Relaxed point defects in Sb3O4F7 (P21/m)

Each is one defect in a periodic cell, named by the atoms that it adds and removes. Nearby atoms may have rearranged, and its site needn't be the most stable one. Unless it was free, the lattice is the bulk crystal's, which may come from another functional.

Sb in place of one O atom (F56O31Sb25, charge +4, atomic moments summing to 0.9 μB), loosely relaxed in r2SCAN+rVV10:
112
Lattice="2.4086 7.8293 -6.3021 2.4086 -7.8293 -6.3021 -11.9765 0 -6.3052" pbc="T T T"
O -6.199 -1.033 -17.039
Sb -6.507 0.977 -16.606
F -5.02 0.977 -15.498
F -7.552 -3.098 -15.075
F -7.678 0.98 -15.136
F -3.012 -1.109 -14.847
F -6.268 -1.078 -13.971
F -6.26 3.027 -13.971
Sb -1.51 -0.982 -13.763
O -8.857 -4.959 -13.604
O -1.898 0.979 -13.44
O -8.991 -0.747 -13.324
O -8.989 2.701 -13.326
F -4.459 -2.98 -12.862
F -4.621 0.976 -12.778
Sb 2.469 0.976 -12.573
F -0.11 -0.973 -12.518
Sb -7.429 -4.906 -12.41
Sb -7.186 -0.983 -12.36
Sb -7.183 2.937 -12.362
Sb -7.424 6.86 -12.409
O -7.518 0.977 -12.193
O -2.791 -0.983 -12.117
O -2.795 2.943 -12.119
O -7.65 -2.886 -12.021
O -7.645 4.841 -12.019
O -7.598 -6.852 -11.916
Sb -3.068 0.98 -11.728
Sb -3.045 -2.908 -11.632
O 4.083 0.98 -11.579
Sb -3.048 4.868 -11.633
F -5.791 -4.819 -11.538
F -5.787 6.778 -11.534
F -5.674 -1.001 -11.282
F -5.673 2.955 -11.281
F 1.273 -2.961 -11.137
F 1.407 0.977 -11.04
F -1.464 0.981 -10.794
O -8.608 -4.841 -10.736
O -8.416 -0.785 -10.602
O -8.413 2.739 -10.6
F -1.561 -2.911 -10.522
F -1.562 4.874 -10.525
Sb -8.887 -2.845 -10.32
Sb -8.885 4.799 -10.319
F -4.229 -2.998 -10.2
F -4.23 4.952 -10.2
F -4.177 -6.849 -10.131
F -4.071 0.979 -10.149
F 2.871 -1.152 -9.81
F 2.869 3.108 -9.816
F 0.126 -0.979 -9.622
F 0.128 2.937 -9.623
F -10.283 0.979 -9.455
F 0.009 -4.824 -9.419
F -7.36 -2.906 -9.269
Sb -8.399 0.979 -9.31
F -6.548 0.979 -9.316
F -7.36 4.861 -9.265
F -2.741 -4.886 -8.9
F -2.888 -1.07 -8.893
F -2.886 3.029 -8.89
F -2.741 6.844 -8.901
F -9.96 -2.784 -8.773
F -5.421 -4.763 -8.548
F -5.636 -1.175 -8.547
Sb 1.567 -0.987 -8.471
Sb 1.569 2.941 -8.474
F -5.632 3.134 -8.544
Sb 1.535 -4.884 -8.365
F -1.402 0.98 -8.424
O 1.522 0.978 -8.134
O 1.32 -2.869 -7.916
O 1.321 4.824 -7.917
F -8.685 -0.377 -7.802
F -8.69 2.336 -7.8
F -1.369 -6.85 -7.472
Sb -3.92 -4.889 -7.462
F -1.354 -2.779 -7.489
Sb -4.121 -0.99 -7.514
Sb -4.117 2.949 -7.51
F -1.355 4.735 -7.486
O -11.261 -0.914 -7.304
O -4.42 0.979 -7.181
O -4.133 -2.888 -6.959
O -4.129 4.848 -6.956
O 0.235 -0.727 -6.79
O 0.235 2.681 -6.789
O 0.365 -4.839 -6.659
O 0.369 6.793 -6.658
F -6.871 -2.89 -6.561
Sb -0.961 0.976 -6.64
F -2.417 -0.438 -6.4
F -6.956 0.98 -6.45
F -2.417 2.392 -6.399
Sb 0.056 -2.87 -6.261
Sb 0.058 4.822 -6.26
F -2.523 -4.895 -6.214
Sb 2.285 0.979 -6.068
O -5.131 -0.96 -5.755
O -5.13 2.92 -5.753
Sb -5.467 0.98 -5.311
O 1.633 -2.617 -5.223
O 1.638 4.567 -5.225
F -1.14 -2.907 -4.837
F -0.831 0.978 -4.793
F -3.868 0.98 -4.363
F 0.21 -1.065 -3.586
F 0.207 3.02 -3.585
F -2.398 -1.046 -3.115
Sb -0.87 -0.992 -2.064
O -1.171 0.977 -1.681

Sb in place of one O atom (F56O31Sb25, charge -2, atomic moments summing to 0.9 μB), loosely relaxed in r2SCAN+rVV10:
112
Lattice="2.4086 7.8293 -6.3021 2.4086 -7.8293 -6.3021 -11.9765 0 -6.3052" pbc="T T T"
O -5.961 -1.033 -17.079
Sb -6.277 0.945 -16.689
F -4.822 0.915 -15.525
F -7.551 -2.188 -15.378
F -7.455 0.948 -15.214
F -3.155 -1.045 -14.71
F -6.462 -4.002 -14.127
F -6.05 2.871 -13.965
F -5.992 -0.924 -13.899
Sb -1.639 -1.01 -13.635
O -8.778 -0.878 -13.569
O -8.765 2.927 -13.563
O -8.747 -5.176 -13.471
O -1.874 -2.948 -13.176
O -1.956 0.959 -13.241
F -4.591 -2.88 -12.735
F -4.606 0.948 -12.733
F -4.596 4.796 -12.73
Sb -7.044 -4.99 -12.609
Sb -7.213 -1.045 -12.505
F -0.172 -0.933 -12.462
Sb 2.546 0.964 -12.468
Sb -7.191 2.92 -12.492
O -7.484 -2.981 -12.075
O -7.498 0.943 -12.111
O -2.866 -0.977 -11.966
O -2.863 2.894 -11.971
O -7.416 4.843 -12.03
O -7.42 -6.923 -11.95
O -2.921 -4.857 -11.909
O 4.201 0.929 -11.564
Sb -3.147 -2.935 -11.533
Sb -3.156 0.96 -11.55
Sb -3.139 4.85 -11.537
F -5.694 -4.856 -11.267
F -5.818 -0.977 -11.253
F -5.734 2.836 -11.311
F -5.639 6.885 -11.247
F 1.637 -3.242 -11.093
F 1.251 1.07 -11.112
O -8.509 -1.025 -10.868
O -8.312 -4.951 -10.774
O -8.383 2.889 -10.814
Sb -8.728 -3.032 -10.464
Sb -8.734 0.926 -10.484
F -1.635 0.964 -10.473
F -1.65 -2.796 -10.434
F -1.653 4.714 -10.42
Sb -8.873 4.827 -10.38
F -4.321 -2.843 -10.089
F 2.679 -0.821 -10.062
F -4.288 0.943 -10.072
F -4.321 4.778 -10.095
F 2.849 2.873 -9.947
F -10.576 3.457 -9.793
F -4.18 -6.843 -9.706
F -0.454 -4.93 -9.713
F 0.167 -1.021 -9.464
F 0.22 2.912 -9.526
F -7.232 0.873 -9.389
F -7.315 4.854 -9.362
F -7.261 -2.874 -9.328
F -9.871 0.928 -8.97
F -9.832 -3.075 -8.93
F -2.95 -4.661 -8.839
F -2.931 6.599 -8.813
Sb 2.148 -4.792 -8.704
F -2.938 -0.985 -8.714
F -2.953 2.896 -8.714
F -5.585 -4.877 -8.407
F -5.59 -1.086 -8.351
Sb 1.731 -0.984 -8.447
Sb 1.73 2.946 -8.432
F -5.612 3.01 -8.347
O 1.388 4.896 -8.153
O 1.539 -2.936 -8.106
O 1.402 0.973 -8.07
F -1.994 -6.857 -7.961
F -1.213 -2.858 -7.602
F -8.342 -0.988 -7.516
F -1.285 0.942 -7.53
F -1.354 4.784 -7.45
Sb -4.055 -4.906 -7.352
O -11.028 -1.003 -7.298
Sb -4.093 -0.951 -7.244
Sb -4.11 2.863 -7.244
F -8.095 1.714 -7.101
O -4.459 0.956 -7.01
O 0.357 -4.936 -6.857
O -4.278 -2.973 -6.881
O 0.518 -1.013 -6.752
O 0.46 2.931 -6.796
O 0.225 6.838 -6.69
Sb 0.227 -3.039 -6.412
Sb 0.205 0.951 -6.409
Sb 0.194 4.931 -6.398
F -2.565 -4.954 -6.208
Sb -9.572 -1.046 -6.101
F -2.601 -0.924 -6.094
F -2.627 2.813 -6.083
O -5.302 -1.066 -5.605
O 1.888 4.998 -5.521
O 1.813 -3.19 -5.385
Sb -6.259 0.958 -5.316
O 1.661 1.094 -5.223
F -0.948 -2.933 -4.948
F -0.957 0.961 -4.893
F -4.239 0.96 -4.367
F 0.814 -1.324 -3.868
F -2.821 -0.929 -3.411
Sb -2.933 0.998 -2.935
Sb -0.376 -1.03 -2.365

F in place of one O atom (F113O63Sb48, charge +1), relaxed in r2SCAN+rVV10:
224
Lattice="4.8172 7.8293 -12.6041 -4.8172 7.8293 12.6041 11.9765 7.8293 6.3052" pbc="T T T"
Sb 5.566 8.808 -10.466
F 7.051 8.808 -9.349
F 4.429 8.809 -8.961
F 8.867 10.764 -8.431
F 5.851 10.764 -7.715
Sb 10.383 10.767 -7.353
O 3.126 6.938 -7.255
O 3.126 10.685 -7.255
O 10.089 12.723 -6.943
O 14.781 14.68 -6.83
F 7.391 8.809 -6.457
F 7.385 12.716 -6.463
Sb 4.72 6.827 -6.243
Sb 4.72 10.79 -6.242
O 4.458 8.809 -5.788
O 9.129 10.765 -5.684
Sb 8.841 12.723 -5.279
F 6.148 6.855 -5.037
F 6.148 10.761 -5.036
F 13.378 12.731 -4.923
O 3.464 6.882 -4.535
O 3.464 10.735 -4.535
F 10.351 12.727 -4.193
Sb 3.139 4.89 -4.144
Sb 3.341 8.808 -4.1
Sb 3.138 12.727 -4.144
F 7.704 8.808 -3.805
F 7.692 12.713 -3.811
F 14.818 14.681 -3.675
F 12.173 14.686 -3.27
F 4.637 4.925 -3.051
F 4.637 12.691 -3.05
F 4.788 8.808 -2.957
F 2.041 8.808 -2.769
F 2.005 4.91 -2.65
F 2.005 12.706 -2.65
F 9.124 10.77 -2.511
F 9.091 14.665 -2.531
Sb 13.68 14.656 -2.187
F 6.469 6.842 -2.126
F 6.469 10.775 -2.126
F 6.437 14.671 -2.137
O 13.342 12.731 -1.774
O 13.326 16.638 -1.807
F 3.429 6.876 -1.396
F 3.428 10.741 -1.396
F 3.432 14.67 -1.4
F 10.545 16.639 -1.413
F 10.659 12.75 -1.285
Sb 7.95 14.679 -1.057
O 0.737 2.941 -0.982
O 0.745 6.869 -0.987
Sb 7.979 6.85 -1.041
O 0.745 10.748 -0.987
Sb 7.979 10.767 -1.041
O 0.737 14.676 -0.982
O 7.667 16.638 -0.653
O 7.692 8.809 -0.635
O 7.687 12.725 -0.636
O 12.376 10.772 -0.52
O 12.381 14.71 -0.521
O 12.382 18.566 -0.522
Sb 12.007 16.639 -0.27
F 4.987 4.902 -0.166
F 4.994 8.809 -0.154
F 4.987 12.716 -0.166
F 4.978 16.638 -0.167
Sb 12.097 12.719 -0.092
Sb 2.3 2.939 0.081
Sb 2.297 6.854 0.091
Sb 2.297 10.763 0.091
F 9.432 10.775 0.146
Sb 2.299 14.677 0.081
F 9.419 14.705 0.118
O 2.029 4.897 0.506
O 2.03 8.808 0.512
O 2.029 12.719 0.506
O 6.73 6.852 0.623
O 6.73 10.765 0.623
O 6.716 14.68 0.614
Sb 6.441 8.808 1.036
Sb 6.431 12.722 1.03
O 13.668 12.782 0.954
Sb 6.425 16.638 1.024
F 13.673 16.639 0.952
F 3.754 2.938 1.26
F 3.756 6.851 1.263
F 3.756 10.764 1.264
F 3.754 14.677 1.26
F 11.061 16.64 1.317
F 10.965 8.809 1.382
F 10.962 12.745 1.379
O 1.069 2.936 1.768
O 1.065 6.85 1.775
O 1.065 10.767 1.775
O 1.069 14.68 1.768
Sb 0.743 4.892 2.146
F 7.956 8.809 2.114
Sb 0.743 12.724 2.146
F 7.946 12.73 2.107
F 7.946 16.638 2.094
Sb 0.74 8.808 2.152
F 5.287 4.893 2.499
F 5.294 8.808 2.504
F 5.287 12.724 2.499
F 5.287 16.637 2.498
F 12.387 10.781 2.631
F 12.389 14.706 2.639
F 12.388 18.566 2.639
F 9.761 10.772 3.022
F 9.768 14.697 3.014
F 9.767 18.58 3.015
F 2.23 4.892 3.26
F 2.23 8.808 3.262
F 2.23 12.724 3.26
F -0.396 4.878 3.652
F -0.397 8.808 3.653
F -0.396 12.74 3.652
F 6.707 6.85 3.782
F 6.707 10.768 3.781
F 6.709 14.682 3.781
F 6.709 18.594 3.781
Sb 11.25 10.768 4.134
Sb 11.248 14.683 4.141
Sb 11.247 18.593 4.141
F 4.046 6.849 4.171
F 4.046 10.768 4.171
F 4.05 14.682 4.173
O 10.926 8.809 4.506
O 10.925 12.727 4.511
O 10.924 16.638 4.515
O 10.925 20.548 4.511
F 1.018 6.843 4.912
F 1.018 10.774 4.912
F 1.034 14.683 4.887
F 8.238 8.809 5.019
F 8.238 12.724 5.021
F 8.24 16.639 5.022
F 8.238 20.553 5.021
Sb 5.56 6.852 5.25
Sb 5.56 10.765 5.25
O -1.68 6.842 5.33
O -1.68 10.775 5.33
Sb 5.566 14.68 5.252
O 5.266 8.809 5.657
O 5.272 12.723 5.661
O 5.276 16.638 5.663
O 9.964 10.766 5.774
O 9.962 14.68 5.777
O 9.962 18.596 5.777
F 2.561 8.809 6.137
F 2.568 12.731 6.141
Sb 9.696 8.809 6.194
Sb 9.693 12.722 6.198
Sb 9.692 16.638 6.203
Sb 9.693 20.554 6.198
Sb -0.115 6.858 6.388
F 7.003 6.853 6.446
Sb -0.115 10.759 6.387
F 7.003 10.763 6.446
F 7.008 14.678 6.448
F 7.008 18.597 6.448
O -0.4 4.885 6.809
O -0.39 8.808 6.819
O -0.4 12.731 6.808
O 4.304 6.851 6.916
O 4.304 10.766 6.916
O 4.312 14.681 6.92
Sb 4.016 8.808 7.32
O 11.256 8.809 7.26
Sb 4.024 12.723 7.325
O 11.255 12.725 7.264
Sb 4.035 16.638 7.329
O 11.254 16.638 7.267
O 11.254 20.551 7.264
F 1.332 6.84 7.571
F 1.332 10.776 7.571
F 8.566 8.809 7.679
F 8.561 12.716 7.681
F 8.557 16.638 7.683
O -1.352 6.844 8.074
O -1.352 10.773 8.073
F 5.531 8.809 8.401
F 5.534 12.719 8.411
F 5.543 16.638 8.415
Sb -1.675 8.809 8.461
F 2.875 8.808 8.794
F 2.875 12.733 8.793
F 10.001 10.766 8.928
F 9.978 14.675 8.943
F 9.978 18.602 8.943
F 7.357 10.762 9.334
F 7.347 14.669 9.336
F 7.347 18.609 9.336
F -0.18 8.808 9.561
F -2.812 8.808 9.955
F 4.273 10.783 10.073
F 4.307 14.677 10.093
Sb 8.863 10.791 10.417
Sb 8.841 14.688 10.437
Sb 8.841 18.588 10.437
F 1.619 10.775 10.467
O 8.524 12.717 10.83
O 8.511 16.638 10.822
F -1.385 10.776 11.204
F 5.841 12.698 11.319
F 5.834 16.639 11.326
Sb 3.133 10.767 11.547
O 2.87 12.721 11.968
O 7.559 14.675 12.084
Sb 7.28 12.729 12.511
Sb 7.281 16.638 12.511
F 4.601 10.741 12.722
F 4.614 14.671 12.75
O -2.785 8.808 13.105
O 1.899 10.766 13.218
Sb 1.614 12.725 13.634
O 8.85 12.667 13.56
O 8.847 16.638 13.567
F 6.145 12.701 13.983
F 3.129 12.716 14.711
F 7.57 14.666 15.235
F 4.944 14.675 15.626
Sb 6.433 14.678 16.738
